Relaxed surfaces of S2W2N4Ge2Te6Mo3 (P3)

Miller indices refer to the conventional cell with roughly a = 6.1 Å, c = 25.7 Å. A slab's termination, or an adsorbate's site, needn't be the most stable one. Unless it was free, the lattice is the bulk crystal's, which may come from another functional.

A (0001) slab (4 Ge, 6 Mo, 8 N, 4 S, 12 Te and 4 W atoms), relaxed in r2SCAN with the first 13 atoms held:
38
Lattice="6.1162 0 0 -3.0581 5.2967 0 0 0 35.0287" pbc="T T F"
Te 2.038 0 14.772
Te -1.019 1.765 14.772
Te 2.039 3.531 14.772
Mo 4.077 0 16.573
Mo 1.02 1.766 16.573
Mo -2.039 3.531 16.573
Te 2.037 0 18.374
Te -1.019 1.764 18.374
Te 2.039 3.532 18.374
S 0 0 22.411
S 3.06 0 22.413
S 1.528 2.646 22.413
S -1.53 2.65 22.413
Te 4.077 0 7.368
Te 1.019 1.766 7.368
Te -2.039 3.531 7.368
Mo 2.039 0 9.169
Mo -1.019 1.766 9.169
Mo 2.039 3.531 9.169
Te 4.077 0 10.972
Te 1.019 1.766 10.972
Te -2.039 3.531 10.972
W -0.001 1.765 24.012
W 3.058 1.766 24.012
W -1.529 4.415 24.012
W 1.53 4.413 24.012
N 0 0 25.211
N 3.059 0 25.211
N -1.53 2.649 25.211
N 1.529 2.648 25.211
Ge 0 0 27.081
Ge 3.058 0 27.081
Ge -1.529 2.649 27.081
Ge 1.529 2.648 27.081
N 0 1.766 27.656
N 3.058 1.766 27.657
N -1.529 4.414 27.656
N 1.529 4.414 27.656
